Relaxed surfaces of LiGdHg7Zn7Se8S8 (Cm)

Miller indices refer to the conventional cell with roughly a = 14.1 Å, b = 8.2 Å, c = 14.2 Å, beta = 109.0°. A slab's termination, or an adsorbate's site, needn't be the most stable one. Unless it was free, the lattice is the bulk crystal's, which may come from another functional.

A (010) slab (3 Gd, 21 Hg, 3 Li, 24 S, 24 Se and 21 Zn atoms, net moment 21 μB), relaxed in r2SCAN+rVV10:
96
Lattice="14.1463 0 0 -4.6336 13.4163 0 0 0 27.7654" pbc="T T F"
Se 1.632 4.336 7.504
S 12.831 0.606 7.699
Hg -0.173 2.686 7.738
Se 6.003 10.674 7.718
S 3.739 7.602 7.8
Hg 1.529 6.806 8.469
Zn 3.927 9.724 8.457
Hg 5.802 13.013 8.528
Se 11.796 4.138 9.377
Se 4.902 4.36 9.401
S 2.474 1.119 9.548
Zn 2.678 3.456 9.577
S 7.025 7.577 9.587
Zn 4.854 6.781 9.713
Se 9.544 10.528 9.736
S -0.245 7.752 9.849
Zn 7.19 9.858 9.765
Gd -4.489 13.284 9.761
Li 6.983 0.059 9.944
S 9.155 1.081 9.921
Se 2.403 10.919 9.885
Zn 9.818 3.204 10.275
Zn 0.311 9.867 10.389
Hg 11.549 6.361 10.453
Hg 5.806 3.479 11.596
Hg -1.026 3.349 11.706
Se 1.455 4.197 11.722
Hg 8.031 6.937 11.698
S 3.641 7.636 11.656
Hg 3.287 0.378 11.795
S 12.952 0.825 11.849
S 5.813 0.869 11.782
Zn 3.611 9.942 11.842
Se 5.946 10.73 11.838
Se 8.436 4.255 11.885
Hg 1.218 6.811 11.903
Zn 10.578 10.107 11.873
Se -1.206 10.968 11.878
Hg 5.95 13.331 11.908
S 10.586 7.763 12.108
Gd 7.078 0.063 13.883
Li 14.025 0.104 13.883
S 2.102 1.071 13.883
S 9.506 1.177 13.883
Zn 2.382 3.366 13.883
Zn 9.612 3.557 13.883
Se 4.676 4.206 13.883
Se 11.894 4.427 13.883
Zn -2.331 6.903 13.883
Hg 4.628 6.851 13.883
S -0.128 7.728 13.883
S 7.055 7.734 13.883
Zn 7.209 10.048 13.883
Zn -0.109 10.083 13.883
Se 2.373 10.64 13.883
Se 9.469 10.955 13.883
S 10.586 7.763 15.657
S 12.952 0.825 15.917
Se 8.436 4.255 15.88
Hg 1.218 6.811 15.863
Zn 3.611 9.942 15.923
Zn 10.578 10.107 15.893
Se 5.946 10.73 15.927
Se -1.206 10.968 15.887
Hg 5.95 13.331 15.858
Hg 3.287 0.378 15.971
S 5.813 0.869 15.984
Se 1.455 4.197 16.044
Hg -1.026 3.349 16.059
Hg 8.031 6.937 16.068
S 3.641 7.636 16.109
Hg 5.806 3.479 16.169
Hg 11.549 6.361 17.312
Zn 0.311 9.867 17.376
Zn 9.818 3.204 17.49
Li 6.983 0.059 17.821
S 9.155 1.081 17.845
S -0.245 7.752 17.917
Se 2.403 10.919 17.88
Zn 7.19 9.858 18
Se 9.544 10.528 18.029
Gd -4.489 13.284 18.004
Zn 4.854 6.781 18.052
S 2.474 1.119 18.217
Zn 2.678 3.456 18.189
S 7.025 7.577 18.178
Se 11.796 4.138 18.389
Se 4.902 4.36 18.364
Hg 5.802 13.013 19.238
Hg 1.529 6.806 19.297
Zn 3.927 9.724 19.308
Hg -0.173 2.686 20.028
S 3.739 7.602 19.965
Se 6.003 10.674 20.047
S 12.831 0.606 20.067
Se 1.632 4.336 20.262

A (31-1) slab (3 Gd, 21 Hg, 3 Li, 24 S, 24 Se and 21 Zn atoms, net moment 21 μB), relaxed in r2SCAN+rVV10 with the first 32 atoms held:
96
Lattice="14.1276 0 0 4.7501 13.4165 0 0 0 25.8953" pbc="T T F"
S 8.161 0.964 11.772
Se 12.949 4.398 11.89
Hg 5.922 6.774 11.94
Zn 12.983 6.852 11.937
S 10.781 7.627 11.922
S 3.562 7.723 11.928
Zn 10.713 9.934 11.851
Se 8.272 10.548 11.914
Se 15.337 10.748 11.894
S 1.134 0.732 11.993
Zn 8.283 3.249 11.971
Hg 1.2 3.266 11.993
Zn 3.605 10.041 11.989
Gd 8.358 13.355 12.048
Hg 15.206 13.393 11.978
Se 5.998 4.141 12.078
Se 9.395 4.21 13.888
Hg 9.436 6.855 13.946
S 14.093 7.614 13.852
Zn 14.127 9.94 13.899
Se 11.79 10.758 13.945
Hg 11.94 13.403 13.866
Li 0 0.001 13.951
S 11.868 0.743 13.956
Hg 11.847 3.276 14.007
Hg 16.519 6.785 13.982
Zn 6.997 9.946 14
Se 4.752 10.889 13.968
S 4.805 1.074 14.111
Zn 4.788 3.406 14.069
Se 2.461 4.151 14.123
S 7.015 7.638 14.1
Se 5.801 4.38 7.51
S 0.979 0.884 7.616
S 10.544 7.68 7.616
S 8.541 0.807 7.702
Se 12.786 3.949 7.736
S 3.659 7.574 7.723
Se 8.207 10.625 7.744
Gd 10.969 0.151 7.808
Se 15.418 10.824 7.929
Hg 7.949 3.169 8.171
Zn 14.916 3.033 8.317
Hg 12.603 6.482 8.333
Hg 7.861 13.118 8.298
Zn 5.614 6.612 8.364
Zn 17.456 9.678 8.42
Zn 10.373 9.791 8.416
Li 7.192 0.069 9.67
Se 2.318 4.163 9.728
S 4.804 0.772 9.83
Hg 4.886 3.356 9.793
Hg 9.561 6.799 9.791
Hg 16.499 6.835 9.812
S 7.076 7.571 9.803
Zn 7.132 9.896 9.801
Hg 4.817 13.407 9.827
Zn 11.849 3.427 9.942
Zn 14.087 10.01 9.884
Se 11.823 10.923 9.906
Se 9.515 4.165 10.037
S 14.077 7.658 10.001
Se 4.816 10.756 9.95
S 11.847 1.074 10.061
S 1.293 1.036 15.742
Se 15.395 10.586 15.918
Se 8.319 10.859 15.879
Se 5.867 4.397 16.026
S 3.741 7.647 15.981
S 10.645 7.746 15.988
Zn 3.693 9.965 15.971
S 8.144 0.887 16.067
Se 13.145 4.227 16.095
Zn 5.937 6.852 16.06
Zn 10.687 10.087 16.12
Gd 15.315 13.382 16.114
Zn 1.309 3.299 16.201
Hg 8.34 3.441 16.243
Hg 13.034 6.902 16.174
Hg 3.556 0.094 16.457
Hg 4.671 13.186 17.325
Zn 6.801 9.797 17.388
Zn 13.774 9.735 17.55
Zn 11.63 3.197 17.608
Hg 9.123 6.551 17.616
Hg 16.283 6.556 17.568
Li 11.572 13.264 17.734
Hg 4.445 3.025 17.792
S 6.923 7.627 17.997
S 11.892 1.008 18.119
Se 4.701 10.747 18.068
Se 11.796 10.829 18.077
Se 2.147 4.107 18.318
S 14.164 7.652 18.285
Se 9.615 4.159 18.436
S 4.78 0.723 18.459

A (11-3) slab (3 Gd, 21 Hg, 3 Li, 24 S, 24 Se and 21 Zn atoms, net moment 21 μB), relaxed in r2SCAN+rVV10 with the first 32 atoms held:
96
Lattice="8.1638 0 0 0.0998 23.1594 0 0 0 26.0267" pbc="T T F"
S 4.265 10.296 11.782
Zn 2.134 20.319 11.802
S 0.222 21.658 11.804
S 4.055 21.656 11.831
Se 4.096 4.295 11.935
Hg 6.206 8.518 11.85
Se 4.066 15.854 11.884
Hg 6.219 20.276 11.867
Zn 2.11 2.877 11.954
Se 8.154 4.199 12.026
Gd 2.195 8.671 12.007
Zn 2.142 14.4 12.017
Hg 6.246 14.394 11.992
Se 0.219 15.926 12.008
Zn 6.054 2.852 12.067
S 8.19 10.104 12.051
Hg 8.131 0.019 13.844
S 2.037 1.5 13.819
S 1.931 12.977 13.808
Se 2.075 18.869 13.783
Hg 4.184 23.153 13.912
S 6.113 1.57 13.987
Zn 4.126 5.579 14.004
Zn 8.107 5.63 14.047
Li 8.185 11.516 13.965
Hg 4.018 11.612 14.049
S 6.232 12.872 14.019
Zn 0.165 17.391 13.963
Se 6.108 7.092 14.083
Hg 4.184 17.312 14.066
Se 6.343 18.811 14.059
Se 2.045 6.976 14.245
Se 8.156 9.972 7.482
S 4.309 15.971 7.616
Gd 6.182 1.992 7.739
S 4.39 3.838 7.715
Se 4.28 10.252 7.742
S 8.136 15.97 7.672
S 7.937 3.924 7.779
Se 4.235 22.072 7.801
Se 8.188 22.091 7.793
Hg 2.081 3.347 7.995
Hg 2.143 14.902 8.254
Zn 6.21 14.927 8.299
Hg 2.19 8.883 8.36
Zn 6.198 8.962 8.35
Zn 6.216 20.834 8.42
Zn 2.13 20.977 8.4
Li 4.176 5.516 9.653
S 5.975 7.167 9.688
Hg 0.137 11.312 9.74
Se 6.206 13.007 9.723
Hg 4.114 17.425 9.691
S 6.215 18.964 9.656
Zn 4.23 11.574 9.786
Hg 0.13 17.388 9.775
S 2.124 19.137 9.758
Hg 8.005 5.723 9.885
S 2.131 6.95 9.943
Se 2.044 1.396 10.014
Se 2.22 12.961 9.999
Zn 0.194 23.123 10.054
Zn 4.084 23.106 10.056
Se 6.118 1.191 10.321
S 4.2 4.227 15.868
S 8.069 4.189 15.868
Se 0.047 9.896 15.906
Se 8.226 21.54 15.941
Zn 6.114 2.878 15.96
Se 4.083 9.848 16.039
Hg 1.862 14.346 15.976
S 0.157 16.225 15.963
Hg 2.075 2.73 16.073
Gd 6.291 14.55 16.055
S 4.02 15.816 16.112
Se 4.279 21.717 16.085
Zn 6.201 8.544 16.15
Hg 2.264 19.938 16.24
Zn 6.197 20.189 16.163
Zn 2.002 8.504 16.281
Hg 4.119 6.108 17.5
Hg 8.164 6.067 17.499
Zn 8.205 11.651 17.485
Zn 4.06 11.756 17.499
Zn 4.132 0.438 17.554
Hg 8.132 0.373 17.572
Li 4.045 17.428 17.837
S 5.895 18.918 18.022
Se 6.024 1.755 18.113
S 6.15 7.366 18.126
S 2.049 7.257 18.208
Se 6.156 12.732 18.187
Se 2.022 12.82 18.159
Hg 8.184 18.543 18.218
Se 2.169 1.511 18.373
S 2.314 18.894 18.473

A (101) slab (3 Gd, 21 Hg, 3 Li, 24 S, 24 Se and 21 Zn atoms, net moment 21 μB), relaxed in r2SCAN+rVV10 with the first 32 atoms held:
96
Lattice="8.1529 0 0 0 23.08 0 0 0 26.0933" pbc="T T F"
Zn 4.076 0.035 11.802
Se 2.028 21.723 11.813
Se 6.125 21.723 11.813
Zn 0 11.666 11.9
S 2.116 15.978 11.888
S 6.037 15.978 11.888
Li 4.076 17.324 11.937
Zn 0 0.094 11.981
Se 2.034 10.296 12.017
Se 6.119 10.296 12.017
Gd 0 17.484 11.987
S 1.901 4.365 12.065
S 6.252 4.365 12.065
Zn 0 5.72 12.081
Hg 4.076 5.695 12.054
Zn 4.076 11.636 12.058
Se 4.076 1.65 13.716
Zn 1.93 2.954 13.894
Zn 6.223 2.954 13.894
Se 0 1.472 13.994
S 0 7.087 13.981
Se 0 12.92 13.965
Hg 2.066 14.542 13.975
Hg 6.087 14.542 13.975
S 4.076 18.55 14.012
Hg 2.19 20.201 13.977
Hg 5.962 20.201 13.977
Hg 2.037 8.646 14.076
Hg 6.116 8.646 14.076
S 4.076 7.128 14.157
Se 4.076 12.846 14.156
S 0 18.775 14.292
Se 2.017 4.367 7.633
Se 6.136 4.367 7.633
S 2.071 10.274 7.628
S 6.082 10.274 7.628
Se 2.088 15.927 7.648
Se 6.065 15.927 7.648
Gd 4.076 11.814 7.782
S 2.215 21.662 7.813
S 5.938 21.662 7.813
Li 0 11.255 8.125
Zn 0 16.975 8.24
Zn 4.076 5.39 8.321
Hg 0 22.615 8.343
Zn 0 5.442 8.405
Zn 4.076 17.075 8.418
Zn 4.076 22.788 8.464
Se 0 18.992 9.599
Hg 2.036 8.904 9.715
Hg 6.117 8.904 9.715
Zn 2.146 20.345 9.702
Zn 6.007 20.345 9.702
S 4.076 1.419 9.934
Hg 1.99 2.995 9.862
Hg 6.163 2.995 9.862
Se 4.076 7.191 9.868
S 0 12.831 9.916
Hg 1.922 14.435 9.857
Hg 6.231 14.435 9.857
Se 4.076 18.876 9.958
S 0 1.397 10.064
Se 0 7.159 10.054
S 4.076 12.971 10.145
Se 2.037 4.433 15.866
Se 6.116 4.433 15.866
Zn 0 5.842 15.961
S 1.897 21.781 15.987
S 6.256 21.781 15.987
Gd 4.076 0.14 16.098
Zn 4.076 5.81 16.083
Se 2.044 16.123 16.1
Se 6.109 16.123 16.1
Zn 4.076 17.528 16.122
Li 0 0.128 16.248
S 2.14 10.112 16.191
S 6.013 10.112 16.191
Zn 4.076 11.433 16.246
Hg 0 11.552 16.31
Zn 0 17.465 16.287
Zn 2.074 8.245 17.488
Zn 6.078 8.245 17.488
Hg 1.85 2.553 17.63
Hg 6.303 2.553 17.63
Hg 2.063 14.046 17.649
Hg 6.09 14.046 17.649
Hg 2.017 19.938 17.616
Hg 6.136 19.938 17.616
Se 0 7.157 18
Se 4.076 7.101 18.132
S 4.076 12.712 18.16
S 4.076 1.519 18.298
Se 4.076 18.582 18.312
S 0 1.24 18.427
S 0 12.92 18.427
Se 0 18.573 18.439
